Relaxed structures: P4/mmm MnPd(001) on Pnma SrNbO3(010)

2 cells of MnPd(001) on 1 of SrNbO3(010), with [100] along [100]; the film is strained by +0.0% and −0.1% in the plane and +0.1% along its normal. The learned potential PET-MAD placed the film on the substrate, for up to three pairs of terminations. DFT then relaxed up to 6 Å on each side of the interface, with the rest of the substrate held and the rest of the film rigid, and the same atoms of each slab alone.

The interface (16 Mn, 6 Nb, 18 O, 16 Pd and 6 Sr atoms), relaxed in r2SCAN+rVV10:
62
Lattice="5.6759 0 0 0 5.6838 0 0 0 38.4" pbc="T T F"
O 0.062 0.276 6.929
O 2.923 2.554 6.929
Sr 2.696 0.089 7.088
Sr 5.523 2.749 7.09
O 1.268 4.12 8.763
O 4.104 4.405 8.768
Nb 2.821 2.851 8.914
Nb 5.66 5.675 8.914
O 1.55 1.28 9.105
O 4.391 1.563 9.114
O 2.805 3.05 10.933
O 5.65 5.47 10.933
Sr 2.918 0.006 10.987
Sr 0.081 2.835 10.99
O 1.558 1.285 12.797
O 4.396 1.555 12.799
Nb 2.845 2.85 12.951
O 4.117 4.405 13.05
Nb 0.008 5.674 12.951
O 1.28 4.118 13.056
O 0.014 0.15 14.921
O 2.852 2.691 14.921
Sr 2.829 0.014 15.082
Sr 5.667 2.827 15.082
O 1.423 4.266 16.829
O 4.261 4.261 16.827
O 1.414 1.427 16.928
O 4.252 1.416 16.931
Nb 0 0.004 16.995
Nb 2.838 2.839 16.995
Mn 1.416 1.423 18.985
Mn 4.254 1.421 18.986
Mn 1.418 4.265 18.966
Mn 4.256 4.262 18.966
Pd 2.836 2.847 20.698
Pd 5.675 2.846 20.739
Pd 2.837 5.682 20.739
Pd 5.674 5.681 20.697
Mn 1.418 1.422 22.528
Mn 4.256 1.422 22.528
Mn 1.418 4.264 22.532
Mn 4.256 4.264 22.532
Pd 2.837 0.001 24.328
Pd 5.675 0.001 24.328
Pd 2.837 2.843 24.328
Pd 5.675 2.843 24.328
Mn 1.418 1.422 26.129
Mn 4.256 1.422 26.129
Mn 1.418 4.264 26.129
Mn 4.256 4.264 26.129
Pd 2.837 0.001 27.93
Pd 5.675 0.001 27.93
Pd 2.837 2.843 27.93
Pd 5.675 2.843 27.93
Mn 1.418 1.422 29.731
Mn 4.256 1.422 29.731
Mn 1.418 4.264 29.731
Mn 4.256 4.264 29.731
Pd 2.837 0.001 31.532
Pd 5.675 0.001 31.532
Pd 2.837 2.843 31.532
Pd 5.675 2.843 31.532

The strained slab of P4/mmm MnPd(001) alone (16 Mn and 16 Pd atoms), relaxed in r2SCAN+rVV10:
32
Lattice="5.6759 0 0 0 5.6838 0 0 0 25.92" pbc="T T F"
Mn 1.419 1.422 6.658
Mn 4.257 1.422 6.658
Mn 1.419 4.264 6.658
Mn 4.257 4.264 6.658
Pd 0 0.001 8.431
Pd 2.838 0.001 8.431
Pd 0 2.843 8.431
Pd 2.838 2.843 8.431
Mn 1.419 1.422 10.261
Mn 4.257 1.422 10.261
Mn 1.419 4.264 10.261
Mn 4.257 4.264 10.261
Pd 0 0.001 12.059
Pd 2.838 0.001 12.059
Pd 0 2.843 12.059
Pd 2.838 2.843 12.059
Mn 1.419 1.422 13.861
Mn 4.257 1.422 13.861
Mn 1.419 4.264 13.861
Mn 4.257 4.264 13.861
Pd 0 0.001 15.661
Pd 2.838 0.001 15.661
Pd 0 2.843 15.661
Pd 2.838 2.843 15.661
Mn 1.419 1.422 17.462
Mn 4.257 1.422 17.462
Mn 1.419 4.264 17.462
Mn 4.257 4.264 17.462
Pd 0 0.001 19.263
Pd 2.838 0.001 19.263
Pd 0 2.843 19.263
Pd 2.838 2.843 19.263
